Relaxed structures: P63/mmc BN(0001) on I-42d ZnGeP2(110)

15 cells of BN(0001) on 2 of ZnGeP2(110), with [4-510] along [1-11]; the film is strained by +1.5% and −0.7% in the plane and +0.6% along its normal. The learned potential PET-MAD placed the film on the substrate, for up to three pairs of terminations. DFT then relaxed up to 6 Å on each side of the interface, with the rest of the substrate held and the rest of the film rigid, and the same atoms of each slab alone.

The interface (90 B, 24 Ge, 90 N, 48 P and 24 Zn atoms), relaxed in r2SCAN+rVV10:
276
Lattice="6.5786 0 0 2.3926 12.4735 0 0 0 56" pbc="T T F"
P 3.183 2.4 7.179
P 7.669 8.637 7.179
P 5.471 5.587 7.417
P 3.377 11.824 7.417
Ge 3.02 0.316 7.904
Zn 5.2 3.268 7.884
Ge 7.506 6.553 7.904
Zn 3.107 9.505 7.884
Zn 2.287 3.079 9.316
Zn 6.773 9.316 9.316
Ge 6.547 0.007 9.407
P 2.269 5.442 9.409
Ge 4.454 6.244 9.407
P 6.754 11.678 9.409
P 6.624 2.339 9.467
P 4.531 8.576 9.467
P 3.331 2.358 11.35
P 5.54 5.459 11.341
P 7.817 8.594 11.35
P 3.447 11.696 11.341
Ge 5.535 3.129 11.363
Zn 7.76 6.234 11.37
Ge 3.442 9.366 11.363
Zn 5.667 12.471 11.37
Zn 0 0 13.276
P 6.625 2.352 13.26
Ge 2.243 3.118 13.276
P 2.271 5.444 13.292
Zn 4.486 6.237 13.276
P 4.532 8.589 13.26
Ge 6.728 9.355 13.276
P 6.756 11.681 13.292
Ge 3.289 0 15.197
P 3.317 2.326 15.18
Zn 5.532 3.118 15.197
P 5.579 5.47 15.213
Ge 1.196 6.237 15.197
P 7.803 8.562 15.18
Zn 3.439 9.355 15.197
P 3.486 11.707 15.213
Ge 0 0 17.117
P 6.607 2.326 17.133
Zn 2.243 3.118 17.117
P 2.29 5.47 17.101
Ge 4.486 6.237 17.117
P 4.514 8.562 17.133
Zn 6.728 9.355 17.117
P 6.775 11.707 17.101
Zn 3.289 0 19.038
Ge 5.532 3.118 19.038
P 5.56 5.444 19.022
Zn 1.196 6.237 19.038
Ge 3.439 9.355 19.038
P 3.467 11.681 19.022
P 3.336 2.352 19.054
P 7.822 8.589 19.054
P 6.625 2.352 20.942
P 4.532 8.589 20.942
Zn 0 0 20.958
Ge 2.243 3.118 20.958
P 2.271 5.444 20.974
Zn 4.486 6.237 20.958
Ge 6.728 9.355 20.958
P 6.756 11.681 20.974
Ge 3.289 0 22.879
P 3.317 2.326 22.863
Zn 5.532 3.118 22.879
P 5.579 5.47 22.895
Ge 1.196 6.237 22.879
P 7.803 8.562 22.863
Zn 3.439 9.355 22.879
P 3.486 11.707 22.895
Ge 0.005 0.015 24.79
P 6.581 2.343 24.822
Zn 2.224 3.113 24.792
P 2.289 5.479 24.804
Ge 4.49 6.253 24.789
P 4.49 8.582 24.82
Zn 6.711 9.351 24.792
P 6.775 11.716 24.802
P 5.569 5.463 26.697
P 3.47 11.698 26.701
P 3.321 2.316 26.765
Ge 5.505 3.134 26.753
Zn 1.228 6.186 26.816
P 7.808 8.558 26.765
Ge 3.414 9.37 26.752
Zn 5.711 12.418 26.814
Ge 1.989 3.457 28.247
Ge 6.47 9.695 28.246
Zn 6.253 0.184 28.284
Zn 4.161 6.425 28.27
P 6.522 2.499 28.745
P 4.427 8.734 28.743
P 2.134 5.549 28.954
P 6.611 11.784 28.956
N 3.164 3.046 32.146
N 5.995 6.372 32.142
B 5.536 7.755 32.15
B 7.89 8.587 32.148
N 6.474 8.869 32.137
B 3.663 9.419 32.149
N 2.248 9.698 32.143
B 4.142 11.913 32.149
N 2.725 12.193 32.131
B 4.1 0.272 32.173
N 2.686 0.551 32.165
B 6.452 1.104 32.152
N 5.039 1.383 32.155
B 2.227 1.933 32.16
N 0.812 2.214 32.164
B 4.58 2.768 32.153
B 6.93 3.599 32.174
N 5.516 3.879 32.168
B 2.703 4.43 32.173
N 1.29 4.707 32.196
B 5.056 5.261 32.163
N 3.642 5.54 32.172
B 7.411 6.091 32.162
B 3.183 6.924 32.171
N 1.769 7.203 32.163
N 4.122 8.034 32.167
B 6.014 10.254 32.17
N 4.601 10.53 32.161
B 8.366 11.08 32.16
N 6.954 11.362 32.206
N 4.109 0.289 35.449
B 2.694 0.569 35.448
N 6.46 1.121 35.448
B 5.046 1.4 35.45
N 2.235 1.953 35.448
B 0.82 2.232 35.449
N 4.587 2.784 35.449
B 5.525 3.895 35.449
B 1.299 4.727 35.45
N 5.066 5.279 35.449
B 3.651 5.558 35.449
N 7.418 6.111 35.45
B 6.003 6.39 35.449
N 3.191 6.942 35.449
B 1.777 7.222 35.448
N 5.543 7.774 35.448
B 4.129 8.053 35.448
N 7.896 8.605 35.447
B 6.482 8.884 35.449
N 3.669 9.437 35.448
B 2.255 9.716 35.448
N 6.022 10.268 35.449
B 4.607 10.548 35.449
N 8.374 11.1 35.448
B 6.96 11.379 35.448
N 4.148 11.932 35.448
B 2.734 12.211 35.449
B 3.173 3.064 35.45
N 6.939 3.616 35.45
N 2.714 4.447 35.45
B 4.053 0.308 38.743
N 2.638 0.588 38.743
B 6.405 1.14 38.743
N 4.991 1.42 38.743
B 2.179 1.971 38.743
N 0.764 2.251 38.743
B 4.531 2.803 38.743
N 3.117 3.083 38.743
B 6.884 3.634 38.743
N 5.469 3.914 38.743
B 2.657 4.466 38.743
N 1.243 4.746 38.743
B 5.01 5.298 38.743
N 3.595 5.577 38.743
B 7.362 6.129 38.743
N 5.948 6.409 38.743
B 3.136 6.961 38.743
N 1.721 7.24 38.743
B 5.488 7.792 38.743
N 4.074 8.072 38.743
B 7.841 8.624 38.743
N 6.426 8.904 38.743
B 3.614 9.455 38.743
N 2.2 9.735 38.743
B 5.967 10.287 38.743
N 4.552 10.567 38.743
B 8.319 11.118 38.743
N 6.905 11.398 38.743
B 4.093 11.95 38.743
N 2.679 12.23 38.743
N 4.056 0.309 41.996
B 2.642 0.589 41.996
N 6.408 1.141 41.996
B 4.994 1.42 41.996
N 2.182 1.972 41.996
B 0.768 2.252 41.996
N 4.535 2.804 41.996
B 3.12 3.083 41.996
N 6.887 3.635 41.996
B 5.472 3.915 41.996
N 2.661 4.467 41.996
B 1.246 4.747 41.996
N 5.013 5.299 41.996
B 3.599 5.578 41.996
N 7.365 6.13 41.996
B 5.951 6.41 41.996
N 3.139 6.962 41.996
B 1.725 7.241 41.996
N 5.492 7.793 41.996
B 4.077 8.073 41.996
N 7.844 8.625 41.996
B 6.429 8.904 41.996
N 3.618 9.456 41.996
B 2.203 9.736 41.996
N 5.97 10.288 41.996
B 4.556 10.568 41.996
N 8.322 11.12 41.996
B 6.908 11.399 41.996
N 4.096 11.951 41.996
B 2.682 12.231 41.996
B 4.047 0.315 45.367
N 2.632 0.595 45.367
B 6.399 1.147 45.367
N 4.985 1.427 45.367
B 2.173 1.978 45.367
N 0.759 2.258 45.367
B 4.525 2.81 45.367
N 3.111 3.09 45.367
B 6.878 3.641 45.367
N 5.463 3.921 45.367
B 2.651 4.473 45.367
N 1.237 4.753 45.367
B 5.004 5.305 45.367
N 3.589 5.584 45.367
B 7.356 6.136 45.367
N 5.942 6.416 45.367
B 3.13 6.968 45.367
N 1.716 7.248 45.367
B 5.482 7.799 45.367
N 4.068 8.079 45.367
B 7.835 8.631 45.367
N 6.42 8.911 45.367
B 3.609 9.462 45.367
N 2.194 9.742 45.367
B 5.961 10.294 45.367
N 4.547 10.574 45.367
B 8.313 11.126 45.367
N 6.899 11.405 45.367
B 4.087 11.957 45.367
N 2.673 12.237 45.367
N 4.053 0.314 48.712
B 2.638 0.594 48.713
N 6.405 1.146 48.712
B 4.99 1.425 48.713
N 2.179 1.977 48.712
B 0.764 2.257 48.713
N 4.531 2.809 48.712
B 3.116 3.088 48.713
N 6.884 3.64 48.712
B 5.469 3.92 48.713
N 2.657 4.472 48.712
B 1.243 4.751 48.713
N 5.01 5.304 48.712
B 3.595 5.583 48.713
N 7.362 6.135 48.712
B 5.947 6.415 48.713
N 3.136 6.967 48.712
B 1.721 7.246 48.713
N 5.488 7.798 48.712
B 4.074 8.078 48.713
N 7.841 8.63 48.712
B 6.426 8.909 48.713
N 3.614 9.461 48.712
B 2.2 9.741 48.713
N 5.967 10.293 48.712
B 4.552 10.572 48.713
N 8.319 11.125 48.712
B 6.905 11.404 48.713
N 4.093 11.956 48.712
B 2.678 12.236 48.713

The strained slab of P63/mmc BN(0001) alone (90 B and 90 N atoms), relaxed in r2SCAN+rVV10:
180
Lattice="6.5786 0 0 2.3926 12.4735 0 0 0 30.24" pbc="T T F"
B 4.085 0.31 6.777
N 2.67 0.591 6.777
B 6.438 1.144 6.777
N 5.023 1.422 6.777
B 2.211 1.974 6.777
N 0.797 2.255 6.777
B 4.563 2.805 6.777
N 3.149 3.085 6.777
B 6.916 3.638 6.778
N 5.501 3.916 6.777
B 2.691 4.469 6.777
N 1.276 4.749 6.777
B 5.043 5.3 6.777
N 3.628 5.58 6.777
B 7.396 6.133 6.777
N 5.981 6.411 6.777
B 3.169 6.964 6.777
N 1.754 7.244 6.777
B 5.522 7.795 6.777
N 4.107 8.074 6.777
B 7.873 8.628 6.777
N 6.458 8.906 6.777
B 3.648 9.458 6.777
N 2.233 9.738 6.777
B 5.999 10.29 6.777
N 4.585 10.569 6.777
B 8.352 11.122 6.777
N 6.938 11.4 6.777
B 4.126 11.953 6.777
N 2.711 12.233 6.777
N 4.093 0.307 10.119
B 2.678 0.587 10.12
N 6.445 1.14 10.119
B 5.031 1.419 10.12
N 2.219 1.971 10.119
B 0.805 2.251 10.119
N 4.571 2.802 10.119
B 3.157 3.082 10.12
N 6.924 3.634 10.119
B 5.509 3.913 10.119
N 2.697 4.465 10.12
B 1.283 4.746 10.12
N 5.05 5.297 10.119
B 3.635 5.577 10.119
N 7.402 6.129 10.119
B 5.988 6.409 10.12
N 3.176 6.96 10.119
B 1.762 7.24 10.12
N 5.528 7.792 10.119
B 4.114 8.071 10.12
N 7.881 8.624 10.119
B 6.467 8.903 10.12
N 3.655 9.454 10.119
B 2.24 9.735 10.12
N 6.007 10.286 10.119
B 4.593 10.566 10.12
N 8.359 11.118 10.119
B 6.945 11.397 10.12
N 4.133 11.949 10.119
B 2.719 12.23 10.12
B 4.084 0.313 13.493
N 2.67 0.593 13.493
B 6.437 1.145 13.493
N 5.022 1.425 13.493
B 2.21 1.977 13.493
N 0.796 2.256 13.493
B 4.563 2.808 13.493
N 3.148 3.088 13.493
B 6.915 3.64 13.493
N 5.501 3.92 13.493
B 2.689 4.471 13.493
N 1.274 4.751 13.493
B 5.041 5.303 13.493
N 3.627 5.583 13.493
B 7.394 6.134 13.493
N 5.979 6.414 13.493
B 3.167 6.966 13.493
N 1.753 7.246 13.493
B 5.52 7.798 13.493
N 4.105 8.077 13.493
B 7.872 8.629 13.493
N 6.458 8.909 13.493
B 3.646 9.461 13.493
N 2.232 9.74 13.493
B 5.998 10.292 13.493
N 4.584 10.572 13.493
B 8.351 11.124 13.493
N 6.936 11.404 13.493
B 4.125 11.955 13.493
N 2.71 12.235 13.493
N 4.088 0.314 16.746
B 2.673 0.594 16.747
N 6.44 1.146 16.746
B 5.025 1.425 16.747
N 2.214 1.978 16.746
B 0.799 2.257 16.747
N 4.566 2.809 16.746
B 3.152 3.089 16.747
N 6.918 3.641 16.746
B 5.504 3.92 16.747
N 2.692 4.472 16.746
B 1.278 4.752 16.747
N 5.045 5.304 16.746
B 3.63 5.583 16.747
N 7.397 6.135 16.746
B 5.982 6.415 16.747
N 3.171 6.967 16.746
B 1.756 7.247 16.747
N 5.523 7.798 16.746
B 4.109 8.078 16.747
N 7.875 8.63 16.746
B 6.461 8.91 16.747
N 3.649 9.462 16.746
B 2.235 9.741 16.747
N 6.002 10.293 16.746
B 4.587 10.573 16.747
N 8.354 11.125 16.746
B 6.939 11.404 16.747
N 4.128 11.956 16.746
B 2.713 12.236 16.747
B 4.078 0.32 20.117
N 2.664 0.6 20.118
B 6.431 1.152 20.117
N 5.016 1.432 20.118
B 2.204 1.984 20.117
N 0.79 2.263 20.118
B 4.557 2.815 20.117
N 3.143 3.095 20.118
B 6.909 3.647 20.117
N 5.495 3.926 20.118
B 2.683 4.478 20.117
N 1.269 4.758 20.118
B 5.035 5.31 20.117
N 3.621 5.59 20.118
B 7.388 6.141 20.117
N 5.973 6.421 20.118
B 3.162 6.973 20.117
N 1.747 7.253 20.118
B 5.514 7.804 20.117
N 4.1 8.084 20.118
B 7.866 8.636 20.117
N 6.452 8.916 20.118
B 3.64 9.468 20.117
N 2.226 9.747 20.118
B 5.992 10.299 20.117
N 4.578 10.579 20.118
B 8.345 11.131 20.117
N 6.931 11.411 20.118
B 4.119 11.962 20.117
N 2.704 12.242 20.118
N 4.084 0.319 23.462
B 2.67 0.599 23.463
N 6.437 1.151 23.462
B 5.022 1.43 23.463
N 2.21 1.983 23.462
B 0.796 2.262 23.463
N 4.563 2.814 23.462
B 3.148 3.093 23.463
N 6.915 3.646 23.462
B 5.5 3.925 23.463
N 2.689 4.477 23.462
B 1.274 4.757 23.463
N 5.041 5.309 23.462
B 3.627 5.588 23.463
N 7.394 6.14 23.462
B 5.979 6.42 23.463
N 3.167 6.972 23.462
B 1.753 7.251 23.463
N 5.52 7.803 23.462
B 4.105 8.083 23.463
N 7.872 8.635 23.462
B 6.458 8.914 23.463
N 3.646 9.467 23.462
B 2.231 9.746 23.463
N 5.998 10.298 23.462
B 4.584 10.578 23.463
N 8.351 11.13 23.462
B 6.936 11.409 23.463
N 4.125 11.961 23.462
B 2.71 12.241 23.463
